Relaxed crystal structures

MgSe (P63/mmc), relaxed in HSEsol:
{"group": "P6_3/mmc", "cell": {"a": 4.484, "c": 5.545}, "sites": [["Mg", "2c", "1/3", "2/3", 0.25], ["Se", "2d", "1/3", "2/3", 0.75]]}

MgSe (Pnma), no spin, relaxed in r2SCAN+rVV10:
{"group": "Pbnm", "cell": {"a": 23.123, "b": 8.431, "c": 5.409}, "sites": [["Mg", "4c", 0.0477, 0.0414, 0.25], ["Mg", "4c", 0.1228, 0.4445, 0.25], ["Mg", "4c", 0.2069, 0.8809, 0.25], ["Mg", "4c", 0.0233, 0.354, 0.75], ["Mg", "4c", 0.1047, 0.7634, 0.75], ["Mg", "4c", 0.1982, 0.2046, 0.75], ["Se", "4c", 0.0594, 0.0569, 0.75], ["Se", "4c", 0.1304, 0.4595, 0.75], ["Se", "4c", 0.2091, 0.888, 0.75], ["Se", "4c", 0.0164, 0.3449, 0.25], ["Se", "4c", 0.1007, 0.7585, 0.25], ["Se", "4c", 0.1968, 0.2009, 0.25]]}

MgSe (I4/m), no spin, relaxed in r2SCAN+rVV10:
{"group": "I4/m", "cell": {"a": 19.353, "c": 5.419}, "sites": [["Mg", "8h", 0.022, 0.8471, 0], ["Mg", "8h", 0.04, 0.722, 0.5], ["Mg", "8h", 0.0615, 0.5769, 0], ["Mg", "8h", 0.3003, 0.899, 0], ["Mg", "8h", 0.1564, 0.8835, 0.5], ["Mg", "8h", 0.1808, 0.739, 0], ["Se", "8h", 0.0209, 0.8583, 0.5], ["Se", "8h", 0.0409, 0.715, 0], ["Se", "8h", 0.0608, 0.5799, 0.5], ["Se", "8h", 0.2989, 0.8998, 0.5], ["Se", "8h", 0.156, 0.883, 0], ["Se", "8h", 0.1813, 0.74, 0.5]]}

MgSe (I4/m), relaxed in r2SCAN+rVV10:
{"group": "I4/m", "cell": {"a": 19.353, "c": 5.419}, "sites": [["Mg", "8h", 0.022, 0.8471, 0], ["Mg", "8h", 0.04, 0.722, 0.5], ["Mg", "8h", 0.0615, 0.5769, 0], ["Mg", "8h", 0.3004, 0.899, 0], ["Mg", "8h", 0.1564, 0.8835, 0.5], ["Mg", "8h", 0.1808, 0.739, 0], ["Se", "8h", 0.0209, 0.8584, 0.5], ["Se", "8h", 0.0409, 0.715, 0], ["Se", "8h", 0.0608, 0.5799, 0.5], ["Se", "8h", 0.2989, 0.8998, 0.5], ["Se", "8h", 0.1561, 0.883, 0], ["Se", "8h", 0.1813, 0.74, 0.5]]}
